Relaxed structures from a DFT study of the As vacancy at the intrinsic stacking fault on (111) in InAs (F-43m)

They can include metastable forms, forms that only their symmetry keeps from distorting, and reference structures, such as a clean host or a free molecule. Many lattices were held, and may come from another functional. Learned potentials proposed many of the starting structures, and made any amorphous part.

A periodic cell with the fault and a point defect at one site (95 As and 96 In atoms, charge +1), relaxed in r2SCAN:
191
Lattice="13.0058 -7.5089 0 0 15.0178 0 0 0 28.3332" pbc="T T T"
As 6.502 -3.751 2.647
As 10.837 -3.75 2.641
As 0 0.001 2.647
As 4.335 0.001 2.649
As 8.667 0.004 2.642
As 2.168 3.759 2.641
As 6.502 3.758 2.647
As -0.001 7.514 2.647
As 4.337 7.513 2.642
As 8.67 7.51 2.648
As 10.834 3.754 2.652
As 2.171 11.262 2.652
In 8.671 -5.003 3.52
In 2.167 -1.25 3.524
In 6.505 -1.248 3.527
In 10.835 -1.246 3.519
In 0 2.508 3.515
In 4.335 2.506 3.52
In 8.665 2.503 3.533
In 2.17 6.263 3.519
In 6.501 6.261 3.527
In 10.838 6.259 3.524
In 0 10.016 3.528
In 4.34 10.012 3.533
As 8.659 -4.993 6.182
As 2.171 -1.247 6.189
As 6.507 -1.247 6.188
As 10.834 -1.242 6.177
As 0 2.514 6.177
As 4.346 2.516 6.182
As 8.658 2.505 6.195
As 2.17 6.267 6.178
As 6.498 6.262 6.187
As 10.834 6.262 6.189
As 0 10.007 6.193
As 4.347 10.014 6.195
In 10.829 -6.241 7.034
In 2.177 1.268 7.033
In 0 5.023 7.048
In 0 12.513 7.044
In 4.343 -2.498 7.065
In 8.676 -2.493 7.073
In 6.495 1.247 7.087
In 10.827 1.256 7.068
In 4.33 5.016 7.074
In 8.663 5.011 7.065
In 2.178 8.765 7.068
In 6.511 8.756 7.087
As 10.777 -6.204 9.718
As 4.354 -2.497 9.725
As 8.675 -2.493 9.73
As 6.477 1.246 9.749
As 10.827 1.249 9.726
As 2.229 1.307 9.718
As -0.001 5.039 9.701
As 4.33 5.016 9.73
As 8.651 5.011 9.725
As 2.177 8.759 9.726
As 6.528 8.755 9.748
As 0 12.49 9.74
In 0 0.05 10.181
In 6.519 -3.756 10.624
In 10.859 -3.694 10.644
In 8.654 0.005 10.629
In 10.804 3.748 10.594
In 2.147 3.817 10.645
In 6.487 3.753 10.624
In 0 7.53 10.618
In 4.352 7.515 10.629
In 2.202 11.258 10.594
In 4.335 -0.026 10.687
In 8.671 7.483 10.687
As 10.876 -3.789 13.289
As 6.493 -3.743 13.281
As 8.592 -0.015 13.291
As 4.084 0.076 13.329
As 2.131 3.722 13.29
As 6.512 3.766 13.281
As 10.783 3.756 13.262
As 4.414 7.499 13.291
As 0.001 7.564 13.276
As 8.922 7.584 13.328
As 2.223 11.267 13.262
In 11.371 -6.323 14.105
In 1.638 1.185 14.104
In -0.001 5.056 14.132
In 8.686 -2.539 14.172
In 4.351 -2.429 14.185
In 10.783 1.227 14.171
In 6.377 1.255 14.166
In 4.32 4.974 14.171
In 8.654 5.08 14.184
In 2.223 8.738 14.173
In 6.63 8.764 14.166
In -0.001 12.115 14.336
As 10.873 -6.266 16.763
As 4.349 -2.509 16.836
As 8.687 -2.517 16.827
As 2.134 1.243 16.764
As 6.48 1.241 16.822
As 10.831 1.247 16.827
As 0.001 5.021 16.798
As 4.321 4.994 16.826
As 8.659 4.999 16.835
As 2.175 8.757 16.828
As 6.526 8.751 16.822
As 0 12.541 16.907
In 6.522 -3.765 17.713
In 10.865 -3.77 17.688
In 4.303 -0.001 17.693
In 8.657 -0.01 17.702
In 2.144 3.74 17.687
In 6.486 3.744 17.712
In 10.813 3.741 17.729
In 0 7.506 17.712
In 4.35 7.499 17.702
In 8.704 7.508 17.692
In 2.195 11.251 17.73
In 0 0.077 17.786
As 10.846 -3.764 20.345
As 4.325 0.004 20.348
As 2.162 3.745 20.344
As 8.683 7.513 20.348
As 8.667 -0.007 20.354
As 6.501 3.749 20.363
As 10.835 3.747 20.375
As 0.001 7.507 20.361
As 4.341 7.502 20.354
As 2.172 11.257 20.376
As 6.506 11.258 20.363
As 0 15.003 20.417
In 8.679 -5.005 21.243
In 6.494 -1.252 21.235
In 10.837 -1.261 21.235
In 4.328 2.504 21.244
In 8.664 2.492 21.249
In 2.171 6.248 21.235
In 6.513 6.257 21.235
In 4.343 10.001 21.25
In 2.182 -1.259 21.265
In 0.001 2.505 21.259
In 10.826 6.249 21.265
In 0.001 10.005 21.253
As 8.673 -5.007 23.897
As 6.499 -1.253 23.892
As 10.838 -1.254 23.891
As 0 2.503 23.91
As 4.333 2.502 23.897
As 8.668 2.498 23.903
As 2.169 6.255 23.891
As 6.507 6.256 23.892
As 10.836 6.252 23.915
As 0 10.008 23.905
As 4.339 10.007 23.903
As 2.171 13.761 23.915
In 10.838 -6.258 24.787
In 8.67 -2.502 24.777
In 6.499 1.248 24.782
In 10.837 1.247 24.782
In 2.17 1.251 24.788
In 0.001 5.009 24.783
In 4.337 5.007 24.777
In 8.667 5.001 24.789
In 2.17 8.756 24.782
In 6.508 8.757 24.782
In 0.001 12.51 24.792
In 4.34 12.51 24.789
As 10.838 -6.257 27.443
As 4.337 -2.505 27.445
As 8.669 -2.501 27.434
As 2.168 1.252 27.443
As 6.499 1.251 27.438
As 10.837 1.251 27.439
As 0 5.01 27.439
As 4.337 5.008 27.434
As 8.669 5.004 27.444
As 2.168 8.759 27.439
As 6.506 8.76 27.438
As 0 12.512 27.447
In 6.506 -3.755 28.322
In 10.837 -3.751 28.316
In 0 0 28.321
In 4.335 -0.001 28.323
In 8.668 0.001 28.317
In 2.169 3.757 28.316
In 6.501 3.754 28.322
In 10.837 3.752 28.325
In 0 7.512 28.322
In 4.338 7.51 28.317
In 8.672 7.508 28.323
In 2.169 11.261 28.325

A periodic cell with the fault and a point defect at one site (95 As and 96 In atoms, charge +1), relaxed in r2SCAN:
191
Lattice="13.0058 -7.5089 0 0 15.0178 0 0 0 28.3332" pbc="T T T"
In 10.836 3.748 0
In 6.504 11.257 0
As 10.841 -3.749 2.641
As 0.002 0.003 2.644
As 4.334 0.003 2.644
As 8.666 0.005 2.647
As 2.168 3.759 2.645
As 6.501 3.76 2.642
As 0.002 7.519 2.648
As 4.334 7.519 2.647
As 8.675 7.514 2.647
As 2.168 11.261 2.636
As 6.507 -3.751 2.655
As 10.834 3.758 2.655
In 8.679 -5.002 3.538
In 2.168 -1.253 3.525
In 6.5 -1.245 3.535
In 10.84 -1.244 3.526
In 0.001 2.508 3.529
In 4.336 2.508 3.53
In 8.663 2.507 3.538
In 2.168 6.264 3.53
In 6.502 6.266 3.526
In 10.842 6.264 3.535
In 0 10.024 3.54
In 4.336 10.024 3.54
As 8.687 -4.994 6.196
As 2.169 -1.238 6.186
As 6.502 -1.235 6.192
As 10.842 -1.231 6.183
As 0.001 2.522 6.187
As 4.336 2.522 6.187
As 8.656 2.515 6.197
As 2.169 6.279 6.186
As 6.502 6.278 6.183
As 10.842 6.274 6.193
As 0 10.046 6.2
As 4.337 10.046 6.2
In 10.855 -6.247 7.092
In 4.336 -2.466 7.1
In 8.675 -2.484 7.062
In 2.169 1.267 7.057
In 6.489 1.262 7.092
In 10.837 1.275 7.062
In 0.004 5.027 7.07
In 4.335 5.026 7.07
In 8.669 5.025 7.062
In 2.169 8.785 7.065
In 6.507 8.784 7.062
In 0.003 12.551 7.1
As 8.672 -2.475 9.717
As 2.169 1.289 9.718
As 10.837 1.286 9.719
As 0.001 5.031 9.728
As 4.337 5.031 9.728
As 8.672 5.034 9.717
As 2.169 8.793 9.72
As 6.507 8.795 9.719
As 10.866 -6.245 9.758
As 4.331 -2.437 9.769
As 6.478 1.264 9.758
As 0.008 12.581 9.769
In 6.501 -3.718 10.602
In 10.834 -3.73 10.604
In 8.671 0.028 10.6
In 2.17 3.776 10.617
In 6.51 3.779 10.604
In 10.844 3.792 10.602
In 0 7.539 10.595
In 4.339 7.539 10.594
In 8.673 7.537 10.6
In 2.17 11.293 10.616
In 0.046 0.066 10.71
In 4.292 0.066 10.709
As 6.498 -3.698 13.27
As 10.837 -3.736 13.266
As 8.677 0.028 13.266
As 12.997 0.046 13.258
As 2.169 3.807 13.284
As 6.506 3.774 13.266
As 10.844 3.811 13.27
As 8.666 7.538 13.266
As 4.345 7.555 13.257
As 2.168 11.3 13.284
As 0.137 0.13 13.417
As 4.201 0.128 13.416
In 10.855 -6.255 14.112
In 8.681 -2.476 14.147
In 12.992 -2.455 14.137
In 4.329 -2.425 14.119
In 6.487 1.254 14.112
In 10.839 1.3 14.139
In 8.661 5.033 14.147
In 4.35 5.054 14.137
In 2.168 8.786 14.139
In 6.503 8.809 14.139
In 0.006 12.594 14.119
In 2.169 1.504 14.666
As 10.779 -6.21 16.791
As 8.663 -2.514 16.815
As 10.871 1.214 16.805
As 6.562 1.299 16.791
As 0.048 4.942 16.793
As 4.288 4.942 16.793
As 8.678 4.996 16.815
As 2.168 8.748 16.805
As 6.469 8.724 16.805
As 0.014 12.46 16.795
As 4.32 12.461 16.795
In 2.168 3.344 17.303
In 10.856 -3.709 17.717
In 8.706 -0.018 17.713
In 10.82 3.706 17.714
In 6.485 3.8 17.717
In 0.035 7.448 17.698
In 4.3 7.448 17.698
In 8.634 7.492 17.713
In 6.52 11.215 17.714
In 4.711 -0.201 17.836
In 12.628 7.306 17.838
In 2.168 11.223 17.755
As 2.167 3.644 20.079
As -0.001 7.459 20.345
As 4.333 7.459 20.344
As 10.836 -3.774 20.362
As 4.323 -0.013 20.404
As 8.67 -0.02 20.363
As 6.503 3.734 20.363
As 10.84 3.722 20.362
As 8.668 7.489 20.363
As 2.166 11.2 20.387
As 6.498 11.23 20.362
As 0.009 15.005 20.407
In 2.167 6.135 21.127
In 0.04 2.535 21.211
In 4.293 2.534 21.211
In 6.524 -1.291 21.267
In 10.835 -1.277 21.256
In 12.992 2.445 21.257
In 8.665 2.481 21.256
In 6.503 6.231 21.255
In 10.815 6.218 21.269
In 4.346 9.954 21.257
In 8.674 9.99 21.255
In 2.167 13.691 21.254
As 2.165 6.198 23.808
As 6.496 -1.27 23.911
As 10.838 -1.267 23.905
As 0.008 2.491 23.867
As 4.323 2.492 23.866
As 8.669 2.489 23.904
As 13.002 2.473 23.903
As 6.5 6.242 23.904
As 10.841 6.239 23.912
As 4.334 9.981 23.903
As 8.668 9.998 23.904
As 2.166 13.752 23.901
In 2.166 8.699 24.745
In 10.846 -6.263 24.773
In 8.673 -2.517 24.794
In 2.166 1.245 24.78
In 6.491 1.245 24.773
In 10.831 1.233 24.798
In 0.008 4.989 24.775
In 4.323 4.99 24.775
In 8.664 4.991 24.794
In 6.506 8.742 24.798
In 0.004 12.487 24.789
In 4.328 12.487 24.79
As 10.844 -6.262 27.428
As 8.668 -2.508 27.444
As 2.166 1.245 27.432
As 6.495 1.247 27.428
As 10.835 1.244 27.448
As 0.003 5.001 27.429
As 4.331 5 27.429
As 8.671 5.001 27.444
As 2.167 8.736 27.407
As 6.504 8.753 27.448
As -0.001 12.503 27.441
As 4.334 12.503 27.441
In 10.842 -3.759 28.32
In 4.332 -0.007 28.322
In 8.662 -0.001 28.325
In 2.167 3.749 28.323
In 6.498 3.75 28.32
In 0.002 7.503 28.325
In 4.332 7.503 28.325
In 8.677 7.507 28.325
In 2.167 11.24 28.311
In 0.001 15.011 28.322

A periodic cell with the fault and a point defect at one site (95 As and 96 In atoms, charge +1), relaxed in r2SCAN:
191
Lattice="13.0058 -7.5089 0 0 15.0178 0 0 0 28.3332" pbc="T T T"
As 10.815 -3.74 2.647
As 4.329 0.005 2.639
As 8.671 0.007 2.64
As 2.158 3.766 2.645
As 6.505 3.764 2.648
As 10.829 3.76 2.647
As 4.327 7.516 2.647
As 12.992 7.512 2.645
As 2.161 11.257 2.647
As 6.498 11.261 2.64
As 13 0.017 2.657
As 8.653 7.507 2.657
In 12.986 -4.993 3.492
In 6.504 -1.25 3.495
In 10.836 -1.238 3.537
In 4.334 2.514 3.495
In 8.667 2.504 3.533
In 12.993 2.521 3.546
In 2.16 6.271 3.53
In 6.482 6.262 3.547
In 10.824 6.259 3.53
In 4.334 10.017 3.534
In 8.659 10.009 3.537
In 2.159 13.763 3.495
As 12.93 -4.961 6.176
As 6.524 -1.262 6.153
As 10.834 -1.237 6.196
As 4.367 2.539 6.186
As 8.663 2.511 6.193
As 12.996 2.534 6.208
As 2.162 6.272 6.187
As 6.47 6.251 6.209
As 10.824 6.255 6.187
As 4.326 10.016 6.193
As 8.657 10.009 6.196
As 2.153 13.721 6.186
In 2.139 1.268 6.64
In 4.372 -2.493 7.045
In 6.514 1.218 7.044
In 8.68 -2.508 7.078
In 10.835 1.265 7.087
In 4.303 5.033 7.145
In 8.652 5.017 7.077
In 12.968 5.021 7.145
In 0 5.052 7.104
In 10.8 8.739 7.105
In 2.151 8.773 7.077
In 6.49 8.757 7.087
As 10.893 -6.248 9.744
As 8.627 -2.476 9.726
As 6.532 1.294 9.705
As 10.892 1.313 9.74
As 0.018 4.956 9.743
As 8.659 5.003 9.728
As 6.476 8.686 9.74
As 2.166 8.773 9.728
As 4.313 12.471 9.705
As 4.143 4.827 9.782
As 0.059 12.773 9.781
In 10.799 -3.732 10.574
In 8.724 0.035 10.622
In 0.329 0.43 10.565
In 1.962 3.261 10.567
In 6.449 3.802 10.624
In 10.9 3.865 10.62
In 4.271 7.402 10.62
In 0.026 7.48 10.623
In 8.709 7.503 10.623
In 6.499 11.203 10.624
In 2.099 11.288 10.623
In 4.685 -0.2 10.791
As 10.828 -3.75 13.244
As 0.025 0.023 13.22
As 2.16 3.72 13.222
As 8.679 0.001 13.277
As 6.514 3.759 13.278
As 10.857 3.767 13.274
As 0.005 7.489 13.277
As 4.333 7.485 13.275
As 8.689 7.514 13.277
As 2.168 11.25 13.277
As 6.505 11.255 13.278
As 4.311 0.013 13.358
In 10.864 -6.245 14.144
In 0 4.976 14.144
In 4.323 4.977 14.148
In 0.018 12.538 14.148
In 8.677 -2.508 14.167
In 2.1 1.289 14.247
In 6.527 1.266 14.18
In 10.854 1.256 14.158
In 8.686 5.014 14.166
In 2.168 8.742 14.166
In 6.506 8.743 14.159
In 4.333 12.486 14.18
As 10.85 -6.26 16.809
As 8.675 -2.507 16.825
As 6.514 1.249 16.834
As 10.848 1.252 16.818
As 0.007 4.996 16.809
As 4.328 4.995 16.812
As 8.674 5.002 16.824
As 2.171 8.758 16.823
As 6.507 8.75 16.819
As 0.005 12.526 16.812
As 4.342 12.505 16.834
As 2.181 1.242 16.883
In 10.847 -3.76 17.703
In 4.358 -0.014 17.727
In 8.685 -0.003 17.709
In 2.167 3.758 17.726
In 6.501 3.757 17.706
In 10.847 3.756 17.701
In 0.006 7.499 17.7
In 4.337 7.5 17.701
In 8.682 7.508 17.7
In 13.002 7.506 17.728
In 2.163 11.263 17.706
In 6.512 11.252 17.71
As 10.84 -3.756 20.357
As 4.342 -0.005 20.375
As 8.675 -0.002 20.362
As 2.167 3.755 20.375
As 6.504 3.754 20.359
As 10.842 3.754 20.356
As 0.002 7.505 20.356
As 4.337 7.504 20.356
As 8.674 7.507 20.355
As 13.004 7.507 20.377
As 2.168 11.261 20.359
As 6.506 11.259 20.362
In 8.675 -5.01 21.243
In 6.511 -1.257 21.249
In 10.843 -1.255 21.244
In 4.339 2.503 21.247
In 8.674 2.503 21.24
In 2.169 6.26 21.249
In 6.506 6.258 21.241
In 10.835 6.253 21.249
In 0.001 10.008 21.241
In 4.336 10.007 21.24
In 2.169 13.761 21.247
In 13.003 -5.005 21.252
As 8.67 -5.007 23.9
As 13.001 -5.004 23.907
As 2.166 -1.252 23.903
As 6.504 -1.253 23.904
As 10.838 -1.251 23.9
As 4.335 2.504 23.903
As 8.67 2.504 23.897
As 2.166 6.26 23.905
As 6.502 6.257 23.898
As 10.835 6.257 23.905
As 0 10.012 23.898
As 4.334 10.011 23.897
In 8.672 -2.504 24.782
In 2.166 1.253 24.779
In 6.504 1.252 24.78
In 10.838 1.253 24.778
In -0.001 5.009 24.787
In 4.335 5.008 24.781
In 8.668 5.006 24.784
In 13.004 5.005 24.782
In 2.167 8.763 24.784
In 6.502 8.759 24.778
In 10.834 8.76 24.787
In 4.335 12.514 24.78
As 4.332 -2.502 27.439
As 8.665 -2.499 27.439
As 13 -2.496 27.446
As 2.161 1.256 27.438
As 6.5 1.255 27.439
As 10.837 1.256 27.436
As 4.331 5.011 27.44
As 8.666 5.009 27.443
As 13 5.008 27.441
As 2.163 8.764 27.443
As 6.499 8.76 27.436
As 10.828 8.762 27.446
In 12.999 -7.506 28.315
In 10.831 -3.75 28.318
In 4.33 0.004 28.308
In 8.671 0.005 28.314
In 13.001 0.008 28.328
In 2.163 3.759 28.315
In 6.497 3.758 28.318
In 10.833 3.756 28.32
In 4.332 7.514 28.321
In 8.661 7.51 28.329
In 2.163 11.268 28.317
In 6.499 11.262 28.315

A periodic cell with the fault and a point defect at one site (95 As and 96 In atoms, charge +1), relaxed in r2SCAN:
191
Lattice="13.0058 -7.5089 0 0 15.0178 0 0 0 28.3332" pbc="T T T"
In 0.225 -0.126 0.475
As 6.496 -3.748 2.624
As 10.787 -3.731 2.62
As 4.258 -0.013 2.622
As 8.622 -0.008 2.629
As 12.992 0.007 2.635
As 10.845 3.69 2.609
As 2.229 3.782 2.609
As 6.492 3.765 2.635
As 8.625 7.545 2.62
As 4.319 7.558 2.629
As 2.143 11.34 2.623
In 1.802 -1.038 3.119
In 6.435 -1.253 3.523
In 10.806 -1.205 3.539
In 4.357 2.464 3.537
In 8.634 2.485 3.533
In 2.167 6.301 3.532
In 6.447 6.264 3.539
In 0.047 10.015 3.536
In 4.305 10.075 3.523
In 8.639 -4.985 3.576
In 0.009 2.935 3.669
In 10.465 6.034 3.672
As 2.071 -1.196 5.897
As 8.614 -4.973 6.209
As 12.988 -5.009 6.235
As 6.458 -1.227 6.17
As 10.807 -1.236 6.188
As 4.315 2.515 6.183
As 8.651 2.514 6.184
As 12.985 2.515 6.183
As 2.148 6.268 6.184
As 6.473 6.276 6.188
As 10.83 6.273 6.238
As 4.292 10.038 6.17
In 4.228 -2.441 6.952
In 2.175 1.198 7.037
In 0.05 12.535 7.037
In 10.77 -6.217 7.078
In 8.625 -2.463 7.082
In 12.98 -2.462 7.094
In 6.478 1.268 7.076
In 10.821 1.27 7.079
In 4.31 5.012 7.079
In 8.62 5.007 7.095
In 2.141 8.773 7.076
In 6.446 8.78 7.082
As 4.283 12.543 9.632
As 10.825 -6.251 9.723
As 8.644 -2.488 9.727
As 12.985 -2.498 9.735
As 2.152 1.248 9.691
As 6.485 1.258 9.725
As 10.823 1.259 9.726
As 4.32 5.013 9.726
As 8.654 5.018 9.736
As 12.999 5.02 9.691
As 2.152 8.77 9.725
As 6.475 8.774 9.727
In 13 -7.506 10.608
In 6.45 -3.725 10.574
In 10.81 -3.747 10.617
In 4.315 -0.002 10.603
In 8.654 0.014 10.623
In 12.994 0.012 10.622
In 2.155 3.749 10.602
In 6.484 3.757 10.622
In 10.835 3.766 10.601
In 4.314 7.515 10.623
In 8.65 7.528 10.617
In 2.158 11.28 10.603
As 6.483 11.273 13.243
As 10.827 -3.751 13.274
As 4.327 -0.003 13.264
As 8.665 0.004 13.279
As 12.999 0.001 13.278
As 2.158 3.751 13.263
As 6.497 3.757 13.279
As 10.835 3.762 13.263
As 4.327 7.509 13.279
As 8.661 7.514 13.274
As 12.998 7.511 13.267
As 2.164 11.269 13.264
In 8.652 -2.504 14.155
In 12.999 -2.505 14.166
In 2.162 1.25 14.16
In 6.492 1.251 14.161
In 10.833 1.259 14.164
In 4.324 5.003 14.164
In 8.667 5.009 14.165
In 13.003 5.008 14.16
In 2.161 8.767 14.161
In 6.493 8.773 14.155
In 10.831 8.762 14.162
In 4.329 12.516 14.172
As 10.845 -6.262 16.824
As 4.35 -2.511 16.835
As 8.674 -2.509 16.819
As 2.174 1.246 16.822
As 6.505 1.247 16.822
As 10.842 1.253 16.825
As 0.004 5.004 16.829
As 4.336 5.001 16.825
As 8.675 5.003 16.828
As 2.172 8.76 16.822
As 6.51 8.76 16.819
As 0.008 12.512 16.822
In 6.52 -3.764 17.726
In 10.842 -3.76 17.709
In 0.007 -0.004 17.709
In 4.342 -0.005 17.711
In 8.675 -0.005 17.701
In 2.171 3.747 17.711
In 6.505 3.749 17.708
In 10.847 3.756 17.712
In 0.006 7.511 17.709
In 4.342 7.507 17.701
In 8.677 7.509 17.71
In 2.176 11.261 17.711
As 6.545 -3.777 20.387
As 10.856 -3.764 20.369
As 0.018 -0.009 20.366
As 4.354 -0.012 20.367
As 8.686 -0.009 20.356
As 2.18 3.74 20.369
As 6.511 3.741 20.366
As 10.858 3.754 20.369
As 0.017 7.511 20.366
As 4.352 7.502 20.356
As 8.689 7.501 20.369
As 2.189 11.256 20.367
In 2.186 -1.26 21.249
In 6.525 -1.267 21.244
In 10.857 -1.257 21.239
In 8.689 2.496 21.234
In 2.184 6.248 21.234
In 6.518 6.247 21.239
In 4.361 10.003 21.244
In 8.716 -5.03 21.295
In 0.013 2.489 21.257
In 4.345 2.487 21.259
In 10.858 6.256 21.257
In 0.02 10.014 21.26
As 2.199 -1.267 23.909
As 6.534 -1.274 23.902
As 10.862 -1.261 23.896
As 0.025 2.488 23.923
As 4.345 2.476 23.923
As 8.698 2.492 23.89
As 2.193 6.243 23.891
As 6.525 6.246 23.896
As 10.866 6.247 23.923
As 0.03 10.022 23.923
As 4.373 10 23.902
As 8.757 -5.052 23.969
In 4.366 -2.518 24.794
In 8.704 -2.526 24.781
In 2.173 1.221 24.818
In 6.534 1.235 24.764
In 10.868 1.243 24.772
In 0.025 5 24.774
In 4.36 4.99 24.771
In 8.691 4.992 24.774
In 2.2 8.746 24.764
In 6.543 8.748 24.781
In 0.031 12.531 24.819
In 10.934 -6.309 24.911
As 4.344 -2.506 27.448
As 8.711 -2.536 27.441
As 6.56 1.237 27.419
As 10.874 1.245 27.433
As 0.016 4.998 27.434
As 4.361 4.984 27.433
As 8.687 4.999 27.433
As 2.211 8.722 27.42
As 6.555 8.747 27.441
As 2.168 1.202 27.49
As 0.045 12.544 27.492
As 11.055 -6.38 27.619
In 6.516 -3.758 28.296
In 10.879 -3.819 28.282
In 4.391 0.019 28.309
In 8.716 -0.022 28.304
In 2.181 3.727 28.269
In 6.528 3.733 28.308
In 10.871 3.762 28.269
In 0.034 7.502 28.308
In 4.381 7.487 28.304
In 8.749 7.51 28.282
In 2.182 11.21 28.309

A periodic cell with the fault and a point defect at one site (95 As and 96 In atoms, charge +1), relaxed in r2SCAN:
191
Lattice="13.0058 -7.5089 0 0 15.0178 0 0 0 28.3332" pbc="T T T"
In 10.807 -3.735 0.038
In 12.975 0.046 0
In 6.526 3.713 -0.001
In 8.616 7.514 -0.001
In 2.216 11.266 -0.002
In 2.177 4.187 0.133
In 12.633 7.285 0.135
As 4.24 0.055 2.358
As 6.46 -3.729 2.632
As 8.627 0.023 2.632
As 12.975 0.015 2.649
As 6.485 3.766 2.645
As 10.821 3.766 2.644
As 4.316 7.518 2.644
As 8.642 7.528 2.648
As 2.148 11.274 2.644
As 13 -7.493 2.699
As 10.782 -3.723 2.671
As 2.151 3.75 2.697
In 6.395 -1.189 3.412
In 12.938 -4.966 3.541
In 2.22 -1.232 3.497
In 10.793 -1.212 3.544
In 4.345 2.448 3.497
In 8.65 2.518 3.537
In 12.989 2.52 3.541
In 6.48 6.264 3.541
In 4.31 10.022 3.536
In 8.614 10.032 3.544
In 2.143 6.298 3.555
In 10.79 6.258 3.555
As 6.45 -1.222 6.094
As 12.992 -4.999 6.186
As 2.162 -1.237 6.153
As 10.81 -1.235 6.189
As 4.319 2.5 6.152
As 8.655 2.51 6.187
As 12.991 2.511 6.189
As 2.147 6.263 6.198
As 6.487 6.266 6.189
As 10.822 6.27 6.198
As 4.319 10.022 6.186
As 8.641 10.026 6.19
In 8.616 -2.472 7.031
In 10.816 -6.238 7.073
In 4.325 -2.486 7.06
In 12.977 -2.494 7.074
In 2.161 1.255 7.065
In 6.483 1.251 7.059
In 10.822 1.266 7.083
In 4.323 5.001 7.059
In 8.652 5.01 7.078
In 13.004 5.018 7.059
In 2.155 8.773 7.078
In 6.481 8.767 7.082
As 10.829 -6.252 9.723
As 4.331 -2.498 9.713
As 8.649 -2.492 9.692
As 12.995 -2.5 9.723
As 2.162 1.253 9.716
As 6.495 1.251 9.712
As 10.83 1.255 9.732
As 4.327 5.002 9.712
As 8.665 5.009 9.727
As 13.004 5.013 9.713
As 2.161 8.762 9.728
As 6.494 8.763 9.732
In 13.001 -7.504 10.611
In 6.498 -3.748 10.615
In 10.818 -3.744 10.598
In 4.33 0.002 10.612
In 8.66 -0.001 10.614
In 13 0.002 10.619
In 2.16 3.755 10.611
In 6.496 3.753 10.609
In 10.838 3.76 10.614
In 4.329 7.504 10.614
In 8.664 7.512 10.617
In 2.165 11.269 10.609
As 6.512 -3.753 13.278
As 10.839 -3.756 13.263
As 0.003 -0.001 13.273
As 4.339 -0.003 13.273
As 8.673 -0.009 13.277
As 6.505 3.749 13.272
As 2.169 3.751 13.272
As 10.845 3.755 13.276
As 0.005 7.504 13.28
As 4.337 7.501 13.276
As 8.677 7.506 13.279
As 2.173 11.262 13.271
In 10.843 -6.255 14.164
In 4.34 -2.506 14.164
In 8.683 -2.511 14.18
In 2.172 1.248 14.162
In 6.507 1.247 14.164
In 10.841 1.248 14.157
In 0 4.998 14.164
In 4.337 4.997 14.166
In 8.672 5 14.164
In 2.172 8.76 14.165
In 6.506 8.757 14.158
In 0.008 12.515 14.166
As 10.857 -6.265 16.831
As 4.356 -2.51 16.828
As 8.712 -2.526 16.848
As 2.185 1.243 16.828
As 6.522 1.24 16.828
As 10.852 1.244 16.821
As 0.017 4.996 16.831
As 4.347 4.991 16.83
As 8.679 4.993 16.828
As 2.184 8.762 16.829
As 6.518 8.753 16.821
As 0.02 12.514 16.831
In 6.527 -3.762 17.706
In 0.019 -0.001 17.718
In 4.354 -0.008 17.709
In 8.691 -0.015 17.706
In 2.18 3.741 17.719
In 6.512 3.74 17.72
In 10.857 3.749 17.696
In 0.017 7.504 17.7
In 4.351 7.499 17.696
In 8.685 7.499 17.699
In 2.188 11.266 17.721
In 10.882 -3.777 17.756
As 6.54 -3.767 20.362
As 10.923 -3.801 20.429
As 0.028 -0.011 20.383
As 4.367 -0.016 20.368
As 8.702 -0.024 20.363
As 2.192 3.738 20.383
As 6.513 3.727 20.383
As 10.867 3.742 20.352
As 0.024 7.497 20.357
As 4.361 7.492 20.352
As 8.694 7.496 20.356
As 2.199 11.271 20.384
In 8.709 -5.02 21.241
In 10.871 -1.275 21.242
In 8.703 2.486 21.224
In 2.193 6.249 21.236
In 6.53 6.24 21.233
In 10.859 6.242 21.235
In 0.03 10.001 21.232
In 4.368 9.995 21.224
In 6.534 -1.268 21.254
In 2.199 -1.237 21.276
In 4.34 2.472 21.276
In 0.094 2.451 21.369
As 8.723 -5.021 23.902
As 6.512 -1.255 23.908
As 10.879 -1.286 23.902
As 2.214 -1.226 23.949
As 4.337 2.452 23.949
As 8.728 2.487 23.879
As 2.184 6.248 23.895
As 6.529 6.233 23.894
As 10.855 6.25 23.894
As 0.036 10.003 23.893
As 4.38 9.972 23.879
As 0.215 2.381 24.077
In 10.917 -6.258 24.743
In 0.04 4.941 24.744
In 4.349 4.977 24.73
In 0.033 12.52 24.729
In 8.684 -2.508 24.758
In 10.884 1.228 24.765
In 6.56 1.269 24.771
In 8.696 4.983 24.77
In 6.549 8.737 24.765
In 2.203 8.752 24.77
In 4.351 12.459 24.77
In 2.392 1.123 25.259
As 10.794 -6.221 27.414
As 8.664 -2.498 27.42
As 12.954 -2.481 27.414
As 4.311 -2.426 27.417
As 6.426 1.236 27.417
As 10.791 1.243 27.423
As 4.397 5.03 27.404
As 8.661 5.016 27.43
As 2.155 8.766 27.43
As 6.487 8.807 27.423
As 0.01 12.452 27.402
In 3.97 0.213 27.912
In 6.472 -3.694 28.318
In 8.604 -0.003 28.318
In 10.805 3.735 28.326
In 4.335 7.549 28.326
